Relaxed surfaces of In4Te3 (Pnnm)

Miller indices refer to the conventional cell with roughly a = 15.6 Å, b = 12.8 Å, c = 4.4 Å. A slab's termination, or an adsorbate's site, needn't be the most stable one. Unless it was free, the lattice is the bulk crystal's, which may come from another functional.

A (130) slab (48 In and 36 Te atoms), relaxed in r2SCAN+rVV10 with the first 40 atoms held:
84
Lattice="4.4546 0 0 0 48.8552 0 0 0 28.7773" pbc="T T F"
In 2.227 2.728 11.578
Te 2.227 41.517 11.6
Te 2.227 27.363 11.763
In 0 34.903 11.878
In 0 38.874 11.869
Te 0 0.983 12.255
Te 0 14.177 12.393
In 0 25.142 12.779
In 0 29.113 12.771
Te 2.227 36.653 12.885
Te 2.227 22.498 13.048
In 2.227 12.433 13.07
In 0 20.652 13.349
In 2.227 4.859 13.407
In 2.227 47.424 13.364
Te 0 44.994 13.614
Te 0 9.229 13.838
In 0 33.068 13.972
In 2.227 7.502 14.282
Te 2.227 17.501 14.313
Te 2.227 31.354 14.465
In 2.227 41.353 14.495
In 0 15.787 14.805
Te 0 39.626 14.94
Te 0 3.861 15.163
In 2.227 1.431 15.414
In 0 28.204 15.428
In 2.227 43.996 15.37
Te 2.227 26.357 15.729
In 2.227 36.422 15.707
Te 2.227 12.202 15.892
In 0 19.742 16.006
In 0 23.714 15.998
Te 0 34.678 16.384
Te 0 47.872 16.522
In 0 9.981 16.908
In 0 13.953 16.9
Te 2.227 21.493 17.014
Te 2.227 7.338 17.177
In 2.227 46.128 17.199
In 0 9.951 6.708
Te 2.227 7.848 7.418
In 0 5.628 7.587
Te 0 29.103 8.211
In 0 1.263 8.74
Te 2.227 3.066 8.67
In 2.227 20.184 8.982
In 2.227 27.454 9.004
Te 0 24.885 9.438
Te 0 11.357 9.481
In 2.227 13.784 9.664
In 2.227 23.021 10.008
In 0 47.695 10.112
Te 2.227 32.763 10.16
In 2.227 7.682 10.276
Te 2.227 45.997 10.312
In 0 30.988 10.606
Te 0 5.943 10.771
Te 0 19.188 10.893
In 0 43.454 11.107
In 2.227 10.324 11.187
In 2.227 16.896 11.303
In 2.227 31.959 17.474
In 2.227 38.532 17.59
In 0 5.401 17.671
Te 0 29.667 17.885
Te 0 42.912 18.007
In 0 17.867 18.171
Te 2.227 2.858 18.465
In 2.227 41.173 18.501
Te 2.227 16.092 18.617
In 0 1.16 18.666
In 2.227 25.834 18.769
In 2.227 35.071 19.113
Te 0 23.97 19.34
Te 0 37.498 19.297
In 2.227 21.402 19.773
In 2.227 28.671 19.796
In 0 47.592 20.037
Te 2.227 45.79 20.108
Te 0 19.753 20.566
In 0 43.227 21.19
Te 2.227 41.007 21.36
In 0 38.904 22.07

A (301) slab (64 In and 48 Te atoms), relaxed in r2SCAN+rVV10 with the first 48 atoms held:
112
Lattice="12.8379 0 0 0 20.6272 0 0 0 27.1488" pbc="T T F"
Te 4.525 0.534 11.105
Te 1.894 10.848 11.105
In 1.365 0.596 11.158
Te 1.8 4.036 11.159
In 5.054 10.91 11.158
Te 4.619 14.349 11.159
Te 4.657 7.631 11.293
Te 1.762 17.945 11.293
In 12.508 8.097 11.689
In 6.749 18.41 11.689
In 6.089 5.103 12.067
In 0.33 15.417 12.067
Te 11.076 5.569 12.463
Te 8.181 15.882 12.463
In 11.473 2.29 12.598
Te 8.219 9.164 12.597
In 7.784 12.603 12.598
Te 11.038 19.478 12.597
Te 8.313 2.352 12.651
Te 10.944 12.666 12.651
In 8.414 6.303 13.088
In 10.843 16.617 13.088
In 10.969 9.864 13.192
In 8.287 20.178 13.192
In 4.55 0.449 13.957
In 1.869 10.763 13.957
In 1.995 4.01 14.061
In 4.424 14.324 14.061
Te 1.894 7.962 14.498
Te 4.525 18.275 14.498
Te 1.8 1.15 14.552
In 5.054 8.024 14.551
Te 4.619 11.463 14.552
In 1.365 18.337 14.551
Te 4.657 4.745 14.686
Te 1.762 15.059 14.686
In 12.508 5.211 15.082
In 6.749 15.524 15.082
In 6.089 2.217 15.46
In 0.33 12.531 15.46
Te 11.076 2.683 15.856
Te 8.181 12.996 15.856
Te 8.219 6.278 15.99
In 7.784 9.717 15.991
Te 10.944 9.78 16.044
Te 11.038 16.592 15.99
In 11.473 20.031 15.991
Te 8.313 20.093 16.044
Te 4.404 3.489 7.697
Te 1.869 7.08 7.739
Te 2.015 13.803 7.697
Te 4.55 17.394 7.739
Te 1.602 0.374 7.815
Te 4.817 10.688 7.815
In 4.634 6.242 7.877
In 1.785 16.556 7.877
In 1.095 3.566 7.981
In 2.184 9.916 7.967
In 5.324 13.88 7.981
In 4.235 20.23 7.967
In 6.665 0.755 8.78
In 6.234 8.304 8.767
In 12.592 11.068 8.78
In 0.185 18.618 8.767
Te 11.143 8.54 9.041
Te 8.114 18.854 9.041
Te 11.058 1.891 9.235
In 11.155 5.267 9.238
Te 8.199 12.205 9.235
In 8.102 15.58 9.238
Te 8.164 5.387 9.26
Te 11.093 15.701 9.26
In 8.412 2.695 9.791
In 8.589 9.445 9.752
In 10.845 13.008 9.791
In 10.668 19.758 9.752
In 4.545 3.373 10.53
In 1.874 13.687 10.53
In 1.971 6.889 10.642
In 4.448 17.203 10.642
In 8.39 3.424 16.507
In 10.867 13.738 16.507
In 10.963 6.94 16.618
In 8.293 17.254 16.618
In 2.17 0.869 17.396
In 1.993 7.619 17.358
In 4.249 11.182 17.396
In 4.426 17.932 17.358
Te 1.745 4.927 17.889
In 4.736 5.047 17.911
Te 4.639 8.423 17.914
Te 4.674 15.24 17.889
In 1.683 15.361 17.911
Te 1.78 18.736 17.914
Te 4.724 1.773 18.108
Te 1.695 12.087 18.108
In 12.653 2.01 18.381
In 0.246 9.559 18.369
In 6.604 12.323 18.381
In 6.173 19.872 18.369
In 8.603 0.397 19.182
In 7.514 6.748 19.168
In 10.654 10.711 19.182
In 11.743 17.061 19.168
In 11.053 4.071 19.272
Te 8.021 9.939 19.333
In 8.204 14.385 19.272
Te 11.236 20.253 19.333
Te 8.288 3.233 19.41
Te 10.969 13.547 19.41
Te 10.823 6.824 19.452
Te 8.434 17.138 19.452
